Relaxed structures from a DFT study of the CsCl-type RhAl(110) / one sheet of graphene / CsCl-type RhAl(110) junction

They can include metastable forms and reference structures, such as a clean host or a free molecule. Learned potentials proposed many of the starting structures, and made any amorphous part.

The stack (50 Al, 24 C and 50 Rh atoms), relaxed in r2SCAN+rVV10 under constraints:
124
Lattice="4.2274 0 0 0 14.7943 0 0 0 37" pbc="T T F"
Rh 2.114 0 6.5
Al 0 1.479 6.5
Rh 2.114 2.959 6.5
Al 0 4.438 6.5
Rh 2.114 5.918 6.5
Al 0 7.397 6.5
Rh 2.114 8.877 6.5
Al 0 10.356 6.5
Rh 2.114 11.835 6.5
Al 0 13.315 6.5
Rh 0 0 8.601
Al 2.114 1.479 8.601
Rh 0 2.959 8.601
Al 2.114 4.438 8.601
Rh 0 5.918 8.601
Al 2.114 7.397 8.601
Rh 0 8.877 8.601
Al 2.114 10.356 8.601
Rh 0 11.835 8.601
Al 2.114 13.315 8.601
Rh 2.114 0 10.693
Al 0 1.479 10.695
Rh 2.114 2.959 10.693
Al 0.001 4.438 10.695
Rh 2.114 5.918 10.693
Al 0 7.397 10.695
Rh 2.113 8.877 10.693
Al 4.227 10.356 10.695
Rh 2.113 11.835 10.693
Al 0 13.315 10.695
Rh 0 0 12.758
Al 2.114 1.479 12.822
Rh 0.002 2.959 12.758
Al 2.115 4.438 12.822
Rh 0.001 5.918 12.758
Al 2.114 7.397 12.822
Rh 4.227 8.877 12.758
Al 2.112 10.356 12.822
Rh 4.226 11.835 12.758
Al 2.113 13.315 12.822
Rh 2.113 0 14.811
Rh 2.118 2.959 14.811
Rh 2.117 5.918 14.811
Rh 2.112 8.877 14.811
Rh 2.109 11.835 14.811
Al 0.002 1.479 14.957
Al 0.004 4.438 14.957
Al 0.001 7.397 14.957
Al 4.224 10.356 14.957
Al 4.224 13.315 14.957
C 2.464 0.676 18.41
C 3.876 0.676 18.411
C 0.351 1.909 18.411
C 1.763 1.909 18.412
C 2.465 3.142 18.407
C 3.876 3.142 18.41
C 0.351 4.375 18.409
C 1.762 4.375 18.412
C 2.465 5.607 18.406
C 3.876 5.608 18.408
C 0.351 6.84 18.408
C 1.762 6.84 18.409
C 2.464 8.073 18.408
C 3.876 8.073 18.407
C 0.351 9.306 18.408
C 1.763 9.306 18.406
C 2.465 10.539 18.411
C 3.876 10.539 18.409
C 0.351 11.772 18.409
C 1.763 11.772 18.406
C 2.465 13.005 18.412
C 3.876 13.005 18.41
C 0.352 14.238 18.411
C 1.763 14.238 18.409
Al 4.224 2.927 21.861
Al 4.224 5.886 21.861
Al 0.002 8.845 21.861
Al 0.004 11.803 21.861
Al 0.001 14.762 21.861
Rh 2.112 1.447 22.007
Rh 2.109 4.406 22.007
Rh 2.113 7.365 22.007
Rh 2.117 10.324 22.007
Rh 2.117 13.283 22.007
Al 2.112 2.927 23.997
Al 2.112 5.886 23.997
Al 2.114 8.845 23.997
Al 2.115 11.803 23.997
Al 2.114 14.762 23.997
Rh 4.227 1.447 24.061
Rh 4.225 4.406 24.061
Rh 4.227 7.365 24.061
Rh 0.002 10.324 24.061
Rh 0.001 13.283 24.061
Rh 2.113 1.447 26.126
Al 4.227 2.927 26.124
Rh 2.113 4.406 26.126
Al 4.227 5.886 26.124
Rh 2.113 7.365 26.126
Al 0 8.844 26.124
Rh 2.114 10.324 26.126
Al 0 11.803 26.124
Rh 2.114 13.283 26.126
Al 0 14.762 26.124
Rh 0 1.447 28.217
Al 2.114 2.927 28.217
Rh 0 4.406 28.217
Al 2.114 5.886 28.217
Rh 0 7.365 28.217
Al 2.114 8.844 28.217
Rh 0 10.324 28.217
Al 2.114 11.803 28.217
Rh 0 13.283 28.217
Al 2.114 14.762 28.217
Rh 2.114 1.447 30.318
Al 0 2.927 30.318
Rh 2.114 4.406 30.318
Al 0 5.886 30.318
Rh 2.114 7.365 30.318
Al 0 8.844 30.318
Rh 2.114 10.324 30.318
Al 0 11.803 30.318
Rh 2.114 13.283 30.318
Al 0 14.762 30.318

The stack (50 Al, 24 C and 50 Rh atoms), relaxed in r2SCAN+rVV10 under constraints:
124
Lattice="4.2274 0 0 0 14.7943 0 0 0 37" pbc="T T F"
Rh 2.114 0 6.5
Al 0 1.479 6.5
Rh 2.114 2.959 6.5
Al 0 4.438 6.5
Rh 2.114 5.918 6.5
Al 0 7.397 6.5
Rh 2.114 8.877 6.5
Al 0 10.356 6.5
Rh 2.114 11.835 6.5
Al 0 13.315 6.5
Rh 0 0 8.601
Al 2.114 1.479 8.601
Rh 0 2.959 8.601
Al 2.114 4.438 8.601
Rh 0 5.918 8.601
Al 2.114 7.397 8.601
Rh 0 8.877 8.601
Al 2.114 10.356 8.601
Rh 0 11.835 8.601
Al 2.114 13.315 8.601
Rh 2.114 0 10.693
Al 0 1.479 10.695
Rh 2.114 2.959 10.693
Al 0 4.438 10.695
Rh 2.113 5.918 10.693
Al 4.227 7.397 10.695
Rh 2.113 8.877 10.693
Al 0 10.356 10.695
Rh 2.114 11.835 10.693
Al 0.001 13.315 10.695
Rh 0.002 0 12.758
Al 2.115 1.479 12.822
Rh 0 2.959 12.758
Al 2.113 4.438 12.822
Rh 4.226 5.918 12.758
Al 2.112 7.397 12.822
Rh 4.226 8.877 12.758
Al 2.114 10.356 12.822
Rh 0.001 11.835 12.758
Al 2.115 13.315 12.822
Rh 2.118 0 14.811
Rh 2.114 2.959 14.811
Rh 2.11 5.918 14.811
Rh 2.111 8.877 14.811
Rh 2.116 11.835 14.811
Al 0.003 1.48 14.957
Al 4.225 4.438 14.957
Al 4.223 7.397 14.957
Al 0 10.356 14.957
Al 0.004 13.315 14.957
C 0.35 1.126 18.412
C 1.761 1.127 18.412
C 2.464 2.359 18.412
C 3.876 2.36 18.412
C 0.352 3.592 18.412
C 1.763 3.593 18.412
C 2.466 4.825 18.412
C 3.877 4.825 18.412
C 0.353 6.058 18.412
C 1.764 6.058 18.412
C 2.466 7.291 18.412
C 3.878 7.291 18.412
C 0.353 8.524 18.412
C 1.764 8.523 18.412
C 2.465 9.757 18.412
C 3.877 9.757 18.412
C 0.351 10.989 18.412
C 1.762 10.989 18.412
C 2.464 12.222 18.411
C 3.875 12.222 18.412
C 0.35 13.455 18.412
C 1.761 13.455 18.412
C 2.463 14.688 18.411
C 3.874 14.688 18.411
Al 0.003 1.395 21.866
Al 4.226 4.354 21.866
Al 4.223 7.312 21.866
Al 4.226 10.271 21.866
Al 0.004 13.23 21.866
Rh 2.115 2.874 22.012
Rh 2.11 5.833 22.012
Rh 2.11 8.792 22.012
Rh 2.115 11.751 22.012
Rh 2.118 14.71 22.012
Al 2.115 1.395 24.002
Al 2.113 4.354 24.002
Al 2.112 7.313 24.002
Al 2.113 10.271 24.002
Al 2.115 13.23 24.002
Rh 0 2.874 24.066
Rh 4.226 5.833 24.066
Rh 4.226 8.792 24.066
Rh 0.001 11.751 24.066
Rh 0.002 14.71 24.066
Al 0 1.395 26.129
Rh 2.114 2.874 26.131
Al 0 4.354 26.129
Rh 2.113 5.833 26.131
Al 4.227 7.313 26.129
Rh 2.113 8.792 26.131
Al 0 10.271 26.129
Rh 2.114 11.751 26.131
Al 0 13.23 26.129
Rh 2.114 14.71 26.131
Al 2.114 1.395 28.223
Rh 0 2.874 28.223
Al 2.114 4.354 28.223
Rh 0 5.833 28.223
Al 2.114 7.313 28.223
Rh 0 8.792 28.223
Al 2.114 10.271 28.223
Rh 0 11.751 28.223
Al 2.114 13.23 28.223
Rh 0 14.71 28.223
Al 0 1.395 30.324
Rh 2.114 2.874 30.324
Al 0 4.354 30.324
Rh 2.114 5.833 30.324
Al 0 7.313 30.324
Rh 2.114 8.792 30.324
Al 0 10.271 30.324
Rh 2.114 11.751 30.324
Al 0 13.23 30.324
Rh 2.114 14.71 30.324

The stack (50 Al, 24 C and 50 Rh atoms), relaxed in r2SCAN+rVV10 under constraints:
124
Lattice="4.2274 0 0 0 14.7943 0 0 0 37" pbc="T T F"
Rh 2.114 0 6.5
Al 0 1.479 6.5
Rh 2.114 2.959 6.5
Al 0 4.438 6.5
Rh 2.114 5.918 6.5
Al 0 7.397 6.5
Rh 2.114 8.877 6.5
Al 0 10.356 6.5
Rh 2.114 11.835 6.5
Al 0 13.315 6.5
Rh 0 0 8.601
Al 2.114 1.479 8.601
Rh 0 2.959 8.601
Al 2.114 4.438 8.601
Rh 0 5.918 8.601
Al 2.114 7.397 8.601
Rh 0 8.877 8.601
Al 2.114 10.356 8.601
Rh 0 11.835 8.601
Al 2.114 13.315 8.601
Rh 2.114 0 10.692
Al 0 1.479 10.695
Rh 2.113 2.959 10.692
Al 4.227 4.438 10.695
Rh 2.113 5.918 10.692
Al 0 7.397 10.695
Rh 2.114 8.877 10.692
Al 0.001 10.356 10.695
Rh 2.114 11.835 10.692
Al 0 13.315 10.695
Rh 0 0 12.758
Al 2.113 1.479 12.821
Rh 4.226 2.959 12.758
Al 2.112 4.438 12.821
Rh 4.227 5.918 12.758
Al 2.114 7.397 12.821
Rh 0.001 8.876 12.758
Al 2.115 10.356 12.821
Rh 0.002 11.835 12.758
Al 2.114 13.315 12.821
Rh 2.113 0 14.81
Rh 2.11 2.959 14.81
Rh 2.112 5.918 14.81
Rh 2.117 8.876 14.81
Rh 2.117 11.835 14.81
Al 4.224 1.479 14.961
Al 4.224 4.438 14.961
Al 0.001 7.397 14.962
Al 0.004 10.356 14.962
Al 0.001 13.315 14.962
C 0.354 0.523 18.44
C 1.765 0.523 18.434
C 2.467 1.755 18.437
C 3.879 1.756 18.44
C 0.353 2.989 18.442
C 1.764 2.989 18.435
C 2.466 4.222 18.438
C 3.878 4.222 18.441
C 0.352 5.454 18.443
C 1.764 5.454 18.436
C 2.466 6.687 18.438
C 3.877 6.687 18.442
C 0.352 7.92 18.444
C 1.763 7.92 18.439
C 2.466 9.153 18.437
C 3.877 9.154 18.443
C 0.352 10.386 18.442
C 1.764 10.386 18.439
C 2.467 11.618 18.436
C 3.878 11.619 18.443
C 0.353 12.851 18.44
C 1.765 12.852 18.437
C 2.467 14.084 18.436
C 3.879 14.084 18.442
Al 2.115 1.05 21.917
Al 2.119 4.009 21.917
Al 2.119 6.968 21.917
Al 2.115 9.926 21.917
Al 2.112 12.885 21.917
Rh 0.004 2.529 22.069
Rh 0.006 5.488 22.069
Rh 0.003 8.447 22.069
Rh 4.226 11.406 22.069
Rh 4.227 14.365 22.069
Al 0.002 1.05 24.058
Rh 2.117 2.529 24.121
Al 0.004 4.009 24.058
Rh 2.118 5.488 24.121
Al 0.004 6.967 24.058
Rh 2.117 8.447 24.121
Al 0.002 9.926 24.058
Rh 2.115 11.406 24.121
Al 0.001 12.885 24.058
Rh 2.115 14.365 24.121
Al 2.116 1.05 26.184
Rh 0.003 2.529 26.187
Al 2.117 4.009 26.184
Rh 0.003 5.488 26.187
Al 2.117 6.967 26.184
Rh 0.003 8.447 26.187
Al 2.116 9.926 26.184
Rh 0.002 11.406 26.187
Al 2.116 12.885 26.184
Rh 0.002 14.365 26.187
Al 0.002 1.05 28.278
Rh 2.116 2.529 28.278
Al 0.002 4.009 28.278
Rh 2.116 5.488 28.278
Al 0.002 6.967 28.278
Rh 2.116 8.447 28.278
Al 0.002 9.926 28.278
Rh 2.116 11.406 28.278
Al 0.002 12.885 28.278
Rh 2.116 14.365 28.278
Al 2.116 1.05 30.379
Rh 0.002 2.529 30.379
Al 2.116 4.009 30.379
Rh 0.002 5.488 30.379
Al 2.116 6.967 30.379
Rh 0.002 8.447 30.379
Al 2.116 9.926 30.379
Rh 0.002 11.406 30.379
Al 2.116 12.885 30.379
Rh 0.002 14.365 30.379

The stack (47 Al, 24 C and 47 Rh atoms), relaxed in r2SCAN+rVV10 under constraints:
118
Lattice="4.2274 0 0 0 14.7943 0 0 0 37" pbc="T T F"
Rh 2.114 0 6.5
Al 0 1.479 6.5
Rh 2.114 2.959 6.5
Al 0 4.438 6.5
Rh 2.114 5.918 6.5
Al 0 7.397 6.5
Rh 2.114 8.877 6.5
Al 0 10.356 6.5
Rh 2.114 11.835 6.5
Al 0 13.315 6.5
Rh 0 0 8.601
Al 2.114 1.479 8.601
Rh 0 2.959 8.601
Al 2.114 4.438 8.601
Rh 0 5.918 8.601
Al 2.114 7.397 8.601
Rh 0 8.877 8.601
Al 2.114 10.356 8.601
Rh 0 11.835 8.601
Al 2.114 13.315 8.601
Rh 2.114 0.006 10.678
Al 0 1.486 10.726
Rh 2.114 2.955 10.673
Al 4.226 4.402 10.7
Rh 2.112 5.9 10.667
Al 4.226 7.36 10.681
Rh 2.115 8.87 10.687
Al 0.001 10.389 10.689
Rh 2.115 11.856 10.673
Al 0.001 13.355 10.707
Rh 4.227 0.025 12.732
Rh 0.001 2.969 12.736
Rh 0 5.884 12.741
Rh 0.004 8.861 12.705
Rh 0.002 11.887 12.735
Al 2.113 7.288 12.823
Al 2.118 10.384 12.764
Al 2.114 1.503 12.885
Al 2.113 4.42 12.932
Al 2.115 13.373 12.93
Al 4.21 7.367 14.668
Al 0.008 10.408 14.69
Rh 2.105 8.828 14.758
Rh 2.115 11.73 14.855
C 0.108 0.238 17.013
C 1.52 0.24 17.012
C 2.223 1.47 16.982
C 3.633 1.468 16.976
C 0.108 2.699 16.993
C 1.519 2.7 16.997
C 2.222 3.926 17.065
C 3.633 3.927 17.061
C 1.512 12.576 17.124
C 2.223 13.809 17.072
C 3.634 13.806 17.098
C 0.109 5.152 17.158
C 1.519 5.153 17.166
C 2.217 11.334 17.168
C 0.105 12.578 17.196
C 2.219 6.379 17.268
C 3.631 6.383 17.255
C 0.104 7.62 17.345
C 1.517 7.613 17.301
C 2.221 8.856 17.27
C 1.509 10.094 17.296
C 3.635 11.338 17.258
C 3.633 8.859 17.368
C 0.104 10.098 17.368
Al 3.796 2.721 20.606
Al 3.793 5.682 20.629
Al 3.789 8.645 20.624
Al 3.789 11.603 20.613
Al 3.793 14.558 20.604
Rh 1.681 1.243 20.761
Rh 1.682 4.202 20.767
Rh 1.678 7.164 20.764
Rh 1.677 10.123 20.761
Rh 1.677 13.079 20.763
Rh 3.793 1.244 22.816
Al 1.68 2.721 22.752
Rh 3.793 4.201 22.819
Al 1.679 5.683 22.755
Rh 3.792 7.162 22.821
Al 1.678 8.644 22.753
Rh 3.792 10.122 22.82
Al 1.677 11.601 22.752
Rh 3.791 13.081 22.817
Al 1.678 14.559 22.751
Rh 1.679 1.244 24.883
Al 3.793 2.722 24.88
Rh 1.679 4.202 24.883
Al 3.792 5.682 24.881
Rh 1.679 7.162 24.884
Al 3.792 8.642 24.881
Rh 1.679 10.122 24.884
Al 3.792 11.601 24.88
Rh 1.678 13.08 24.883
Al 3.792 14.559 24.879
Rh 3.792 1.244 26.974
Al 1.679 2.724 26.974
Rh 3.792 4.203 26.974
Al 1.679 5.683 26.974
Rh 3.792 7.162 26.974
Al 1.679 8.641 26.974
Rh 3.792 10.121 26.974
Al 1.679 11.6 26.974
Rh 3.792 13.08 26.974
Al 1.679 14.559 26.974
Rh 1.679 1.244 29.075
Al 3.792 2.724 29.075
Rh 1.679 4.203 29.075
Al 3.792 5.683 29.075
Rh 1.679 7.162 29.075
Al 3.792 8.641 29.075
Rh 1.679 10.121 29.075
Al 3.792 11.6 29.075
Rh 1.679 13.08 29.075
Al 3.792 14.559 29.075

One of the parted halves (25 Al, 24 C and 25 Rh atoms), relaxed in r2SCAN+rVV10 with the first 20 atoms held:
74
Lattice="4.2274 0 0 0 14.7943 0 0 0 37" pbc="T T F"
Rh 2.114 0 6.5
Al 0 1.479 6.5
Rh 2.114 2.959 6.5
Al 0 4.438 6.5
Rh 2.114 5.918 6.5
Al 0 7.397 6.5
Rh 2.114 8.877 6.5
Al 0 10.356 6.5
Rh 2.114 11.835 6.5
Al 0 13.315 6.5
Rh 0 0 8.601
Al 2.114 1.479 8.601
Rh 0 2.959 8.601
Al 2.114 4.438 8.601
Rh 0 5.918 8.601
Al 2.114 7.397 8.601
Rh 0 8.877 8.601
Al 2.114 10.356 8.601
Rh 0 11.835 8.601
Al 2.114 13.315 8.601
Rh 2.113 0 10.691
Al 4.226 1.479 10.695
Rh 2.112 2.959 10.691
Al 4.226 4.438 10.695
Rh 2.113 5.918 10.691
Al 4.227 7.397 10.695
Rh 2.113 8.877 10.691
Al 0 10.356 10.695
Rh 2.113 11.835 10.691
Al 4.227 13.315 10.695
Rh 4.225 0 12.756
Al 2.111 1.479 12.82
Rh 4.224 2.959 12.757
Al 2.111 4.438 12.82
Rh 4.226 5.918 12.756
Al 2.113 7.397 12.82
Rh 0 8.877 12.756
Al 2.114 10.356 12.819
Rh 4.227 11.835 12.756
Al 2.112 13.315 12.819
Rh 2.109 0 14.807
Rh 2.108 2.959 14.807
Rh 2.111 5.918 14.807
Rh 2.114 8.877 14.807
Rh 2.113 11.835 14.807
Al 4.222 1.479 14.963
Al 4.223 4.438 14.963
Al 4.227 7.398 14.963
Al 0.001 10.356 14.963
Al 4.225 13.314 14.963
C 0.271 0.404 18.483
C 1.682 0.404 18.48
C 2.385 1.636 18.484
C 3.796 1.637 18.485
C 0.271 2.869 18.485
C 1.683 2.87 18.482
C 2.385 4.102 18.483
C 3.796 4.102 18.484
C 0.271 5.335 18.482
C 1.682 5.335 18.479
C 2.384 6.568 18.476
C 3.795 6.568 18.479
C 0.27 7.801 18.476
C 1.682 7.801 18.474
C 2.384 9.034 18.47
C 3.795 9.034 18.474
C 0.27 10.266 18.474
C 1.682 10.267 18.472
C 2.384 11.499 18.472
C 3.795 11.5 18.474
C 0.271 12.732 18.477
C 1.682 12.733 18.475
C 2.384 13.965 18.478
C 3.796 13.965 18.48

One of the parted halves (25 Al and 25 Rh atoms), relaxed in r2SCAN+rVV10 with the first 20 atoms held:
50
Lattice="4.2274 0 0 0 14.7943 0 0 0 37" pbc="T T F"
Rh 0 1.447 28.217
Al 2.114 2.927 28.217
Rh 0 4.406 28.217
Al 2.114 5.886 28.217
Rh 0 7.365 28.217
Al 2.114 8.844 28.217
Rh 0 10.324 28.217
Al 2.114 11.803 28.217
Rh 0 13.283 28.217
Al 2.114 14.762 28.217
Rh 2.114 1.447 30.318
Al 0 2.927 30.318
Rh 2.114 4.406 30.318
Al 0 5.886 30.318
Rh 2.114 7.365 30.318
Al 0 8.844 30.318
Rh 2.114 10.324 30.318
Al 0 11.803 30.318
Rh 2.114 13.283 30.318
Al 0 14.762 30.318
Al 4.224 2.927 21.839
Al 4.224 5.886 21.838
Al 4.223 8.845 21.838
Al 4.223 11.803 21.838
Al 4.224 14.762 21.839
Rh 2.11 1.447 22.014
Rh 2.11 4.406 22.014
Rh 2.11 7.365 22.015
Rh 2.11 10.324 22.014
Rh 2.11 13.283 22.014
Al 2.111 2.927 23.998
Al 2.111 5.885 23.998
Al 2.111 8.845 23.999
Al 2.111 11.803 23.998
Al 2.111 14.762 23.998
Rh 4.225 1.447 24.06
Rh 4.225 4.406 24.06
Rh 4.224 7.365 24.06
Rh 4.224 10.324 24.06
Rh 4.224 13.283 24.06
Rh 2.112 1.447 26.127
Al 4.226 2.927 26.12
Rh 2.112 4.406 26.128
Al 4.226 5.885 26.12
Rh 2.112 7.365 26.128
Al 4.226 8.845 26.121
Rh 2.112 10.324 26.128
Al 4.226 11.803 26.12
Rh 2.112 13.283 26.127
Al 4.226 14.762 26.12
